Relaxed structures: Pbam Bi2Al4O9(001) on Fd-3m Ge(100)

1 cell of Bi2Al4O9(001) on 4 of Ge(100), with [100] along [011]; the film is strained by +4.0% and −1.2% in the plane and −0.4% along its normal. The learned potential PET-MAD placed the film on the substrate, for up to three pairs of terminations. DFT then relaxed up to 6 Å on each side of the interface, with the rest of the substrate held and the rest of the film rigid, and the same atoms of each slab alone.

The strained slab of Pbam Bi2Al4O9(001) alone (32 Al, 16 Bi and 72 O atoms), relaxed in r2SCAN+rVV10:
120
Lattice="8.0016 0 0 0 8.0016 0 0 0 35.84" pbc="T T F"
O 4.908 2.16 6.636
O 3.11 6.161 6.636
Bi 3.072 0.221 6.826
Bi 4.946 4.221 6.827
O 6.626 3.492 7.996
O 1.393 7.494 7.996
O 4.831 0.047 8.057
O 3.188 4.047 8.057
Al 5.763 1.718 8.174
Al 2.256 5.719 8.174
O 7.058 1.03 9.286
O 0.959 5.032 9.286
Al 0.766 0.461 9.367
Al 7.253 4.461 9.367
Al 3.145 2.981 9.495
Al 4.873 6.981 9.495
O 1.932 1.75 9.563
O 4.8 2.356 9.574
O 6.086 5.75 9.562
O 3.218 6.356 9.573
Al 6.035 1.734 10.812
O 7.108 3.346 10.774
Al 1.984 5.735 10.811
O 0.911 7.347 10.774
O 5.063 0.054 10.897
O 2.955 4.053 10.899
O 7.131 1.17 12.248
Bi 4.581 4.446 12.246
O 0.888 5.17 12.246
Bi 3.443 0.443 12.251
O 4.933 2.308 12.282
Bi 0.616 3.012 12.271
O 3.086 6.311 12.278
Bi 7.4 7.011 12.267
O 4.997 0.069 13.673
Al 6.011 1.741 13.738
O 7.029 3.409 13.677
O 3.04 4.092 13.682
Al 2.008 5.744 13.734
O 0.978 7.397 13.684
Al 0.794 0.481 15.091
O 7.114 1.055 15.09
O 2.009 1.748 15.09
O 4.906 2.425 15.089
Al 3.228 3.009 15.091
Al 7.228 4.487 15.085
O 0.921 5.034 15.088
O 6.006 5.739 15.083
O 3.099 6.45 15.09
Al 4.793 6.998 15.087
Al 6.01 1.742 16.44
Al 2.007 5.743 16.444
O 4.996 0.071 16.5
O 7.027 3.412 16.497
O 3.04 4.088 16.502
O 0.977 7.397 16.498
Bi 3.43 0.45 17.914
O 7.106 1.177 17.915
O 4.914 2.302 17.917
Bi 0.587 3.028 17.912
Bi 4.608 4.444 17.917
O 0.919 5.17 17.917
O 3.098 6.311 17.915
Bi 7.414 7.041 17.918
O 4.997 0.069 19.326
O 7.029 3.409 19.33
O 3.04 4.092 19.335
O 0.978 7.397 19.338
Al 6.011 1.741 19.392
Al 2.008 5.744 19.387
Al 0.794 0.481 20.744
O 7.114 1.055 20.743
O 2.009 1.748 20.744
O 4.906 2.425 20.743
Al 3.228 3.009 20.744
Al 7.228 4.487 20.739
O 0.921 5.034 20.742
O 6.006 5.739 20.736
O 3.099 6.45 20.743
Al 4.793 6.998 20.741
Al 6.01 1.742 22.093
Al 2.007 5.743 22.098
O 4.996 0.071 22.153
O 7.027 3.412 22.15
O 3.04 4.088 22.155
O 0.977 7.397 22.152
Bi 3.43 0.45 23.568
O 7.106 1.177 23.569
O 4.914 2.302 23.57
Bi 0.587 3.028 23.566
Bi 4.608 4.444 23.57
O 0.919 5.17 23.57
O 3.098 6.311 23.568
Bi 7.414 7.041 23.571
O 6.972 3.42 24.935
O 1.041 7.424 24.934
Al 6.005 1.748 25.027
Al 2.015 5.751 25.019
O 4.939 0.116 25.053
O 3.093 4.119 25.053
Al 0.873 0.491 26.341
O 7.227 1.127 26.268
O 2.106 1.703 26.273
Al 7.15 4.492 26.34
O 0.795 5.13 26.265
O 5.913 5.7 26.268
O 4.965 2.442 26.541
Al 3.252 3.008 26.468
O 3.055 6.449 26.539
Al 4.77 7.005 26.469
Al 6.258 1.762 27.663
Al 1.764 5.762 27.661
O 7.194 3.43 27.785
O 2.626 3.981 27.829
O 0.831 7.433 27.789
O 5.404 7.975 27.831
Bi 0.954 3.259 29.017
Bi 7.076 7.268 29.027
O 7.09 1.321 29.207
O 0.932 5.316 29.203
